Relaxed structures: Ag(001) on BaO(110) (rock salt structure)

The metal film is strained to fit the substrate, and the learned potential PET-MAD placed it. DFT then relaxed the substrate's upper half and the film's two nearest planes, with the rest of the film rigid.

The interface (32 Ag, 15 Ba and 15 O atoms), relaxed in r2SCAN+rVV10:
62
Lattice="0 5.5177 0 -11.7049 0 0 0 0 27.6574" pbc="T T F"
Ba -9.755 2.82 5.5
Ba -5.854 2.82 5.5
Ba -1.952 2.82 5.5
O -9.755 5.201 5.7
O -5.854 5.201 5.7
O -1.952 5.201 5.7
O -7.805 2.745 7.235
O -3.903 2.745 7.235
O -0.002 2.745 7.235
Ba -7.805 0.008 7.325
Ba -3.903 0.008 7.325
Ba -0.001 0.008 7.325
O -9.754 0 9.32
O -5.853 0 9.32
O -1.951 0 9.32
Ba -9.754 2.759 9.32
Ba -5.853 2.759 9.32
Ba -1.951 2.759 9.32
Ba -7.803 0.001 11.344
Ba -3.896 0.001 11.298
Ba -0.004 0.001 11.299
O -7.803 2.759 11.329
O -3.9 2.76 11.314
O 0.001 2.759 11.314
O -1.951 0.002 13.05
O -5.811 0 13.104
Ba -9.768 2.76 13.1
Ba -5.836 2.761 13.099
Ba -1.95 2.76 13.09
O -9.794 5.515 13.109
Ag -4.978 0.001 15.325
Ag -1.963 0.001 15.337
Ag -10.662 5.516 15.324
Ag -7.821 5.511 15.526
Ag -3.484 2.757 15.985
Ag -0.452 2.758 15.988
Ag -9.239 2.757 16.107
Ag -6.407 2.756 16.103
Ag -10.768 1.341 17.934
Ag -4.876 1.343 17.933
Ag -1.97 1.355 17.899
Ag -10.768 4.171 17.936
Ag -4.877 4.172 17.932
Ag -1.971 4.167 17.896
Ag -7.822 1.345 18.007
Ag -7.821 4.167 18.008
Ag -9.285 2.758 20.031
Ag -6.359 2.758 20.031
Ag -3.432 2.758 20.031
Ag -0.506 2.758 20.031
Ag -9.285 5.517 20.031
Ag -6.359 5.517 20.031
Ag -3.432 5.517 20.031
Ag -0.506 5.517 20.031
Ag -10.748 1.379 22.069
Ag -7.822 1.379 22.069
Ag -4.896 1.379 22.069
Ag -1.969 1.379 22.069
Ag -10.748 4.137 22.069
Ag -7.822 4.137 22.069
Ag -4.896 4.137 22.069
Ag -1.969 4.137 22.069

The substrate's slab alone (15 Ba and 15 O atoms), relaxed in r2SCAN+rVV10:
30
Lattice="0 5.5177 0 -11.7049 0 0 0 0 27.6574" pbc="T T F"
Ba -9.755 2.82 5.5
Ba -5.854 2.82 5.5
Ba -1.952 2.82 5.5
O -9.755 5.201 5.7
O -5.854 5.201 5.7
O -1.952 5.201 5.7
O -7.805 2.745 7.235
O -3.903 2.745 7.235
O -0.002 2.745 7.235
Ba -7.805 0.008 7.325
Ba -3.903 0.008 7.325
Ba -0.001 0.008 7.325
O -9.754 0 9.32
O -5.853 0 9.32
O -1.951 0 9.32
Ba -9.754 2.759 9.32
Ba -5.853 2.759 9.32
Ba -1.951 2.759 9.32
Ba -7.811 5.516 11.34
Ba -3.908 5.516 11.324
Ba -0.006 5.516 11.324
O -7.808 2.756 11.426
O -3.905 2.756 11.421
O -0.006 2.756 11.421
O -9.762 5.509 12.963
O -5.858 5.513 12.961
O -1.957 5.517 12.965
Ba -9.763 2.757 13.137
Ba -5.857 2.755 13.136
Ba -1.957 2.754 13.135

The strained film alone (32 Ag atoms), relaxed in r2SCAN+rVV10:
32
Lattice="0 5.5177 0 -11.7049 0 0 0 0 27.6574" pbc="T T F"
Ag -10.726 0.01 15.583
Ag -7.809 0.002 15.562
Ag -4.891 0.006 15.584
Ag -1.957 0.011 15.585
Ag -9.277 2.759 15.904
Ag -6.361 2.76 15.904
Ag -3.428 2.759 15.903
Ag -0.504 2.758 15.903
Ag -10.748 1.383 17.95
Ag -7.821 1.384 17.949
Ag -4.894 1.382 17.949
Ag -10.748 4.134 17.95
Ag -7.821 4.135 17.948
Ag -1.969 1.387 17.959
Ag -4.894 4.134 17.951
Ag -1.968 4.139 17.953
Ag -9.285 2.758 20.031
Ag -6.359 2.758 20.031
Ag -3.432 2.758 20.031
Ag -0.506 2.758 20.031
Ag -9.285 5.517 20.031
Ag -6.359 5.517 20.031
Ag -3.432 5.517 20.031
Ag -0.506 5.517 20.031
Ag -10.748 1.379 22.069
Ag -7.822 1.379 22.069
Ag -4.896 1.379 22.069
Ag -1.969 1.379 22.069
Ag -10.748 4.137 22.069
Ag -7.822 4.137 22.069
Ag -4.896 4.137 22.069
Ag -1.969 4.137 22.069

The substrate's slab alone (15 Ba and 15 O atoms), relaxed in r2SCAN+rVV10:
30
Lattice="0 5.5177 0 -11.7049 0 0 0 0 27.6574" pbc="T T F"
Ba -9.755 2.82 5.5
Ba -5.854 2.82 5.5
Ba -1.952 2.82 5.5
O -9.755 5.201 5.7
O -5.854 5.201 5.7
O -1.952 5.201 5.7
O -7.805 2.745 7.235
O -3.903 2.745 7.235
O -0.002 2.745 7.235
Ba -7.805 0.008 7.325
Ba -3.903 0.008 7.325
Ba -0.001 0.008 7.325
O -9.754 0 9.32
O -5.853 0 9.32
O -1.951 0 9.32
Ba -9.754 2.759 9.32
Ba -5.853 2.759 9.32
Ba -1.951 2.759 9.32
Ba -7.805 0.009 11.316
Ba -3.903 0.009 11.316
Ba -0.001 0.009 11.316
O -7.805 2.746 11.406
O -3.903 2.746 11.406
O -0.002 2.746 11.406
O -9.756 5.2 12.94
O -5.854 5.2 12.94
O -1.953 5.2 12.94
Ba -9.756 2.821 13.139
Ba -5.854 2.821 13.139
Ba -1.953 2.821 13.139

The strained film alone (32 Ag atoms), relaxed in r2SCAN+rVV10:
32
Lattice="0 5.5177 0 -11.7049 0 0 0 0 27.6574" pbc="T T F"
Ag -9.338 0.275 15.285
Ag -6.412 0.275 15.285
Ag -3.485 0.275 15.285
Ag -0.559 0.275 15.285
Ag -9.338 3.034 15.285
Ag -6.412 3.034 15.285
Ag -3.485 3.034 15.285
Ag -0.559 3.034 15.285
Ag -10.8 1.653 17.354
Ag -7.873 1.653 17.354
Ag -4.947 1.653 17.354
Ag -2.021 1.653 17.354
Ag -10.8 4.412 17.354
Ag -7.873 4.412 17.354
Ag -4.947 4.412 17.354
Ag -2.021 4.412 17.354
Ag -9.337 0.274 19.466
Ag -6.411 0.274 19.466
Ag -3.484 0.274 19.466
Ag -0.558 0.274 19.466
Ag -9.337 3.033 19.466
Ag -6.411 3.033 19.466
Ag -3.484 3.033 19.466
Ag -0.558 3.033 19.466
Ag -10.8 1.654 21.504
Ag -7.874 1.654 21.504
Ag -4.947 1.654 21.504
Ag -2.021 1.654 21.504
Ag -10.8 4.413 21.504
Ag -7.874 4.413 21.504
Ag -4.947 4.413 21.504
Ag -2.021 4.413 21.504
